Relaxed surfaces of BTe (P63/mmc)

Miller indices refer to the conventional cell with roughly a = 3.5 Å, c = 14.8 Å. A slab's termination, or an adsorbate's site, needn't be the most stable one. Unless it was free, the lattice is the bulk crystal's, which may come from another functional.

A (0001) slab (4 B and 4 Te atoms), relaxed in r2SCAN+rVV10:
8
Lattice="3.5486 0 0 -1.7743 3.0732 0 0 0 25.7417" pbc="T T F"
Te 1.774 1.024 7.132
B 0 0 8.176
B 0 0 9.886
Te 1.774 1.024 10.931
Te 0 2.049 14.81
B 0 0 15.856
B 0 0 17.566
Te 0 2.049 18.61
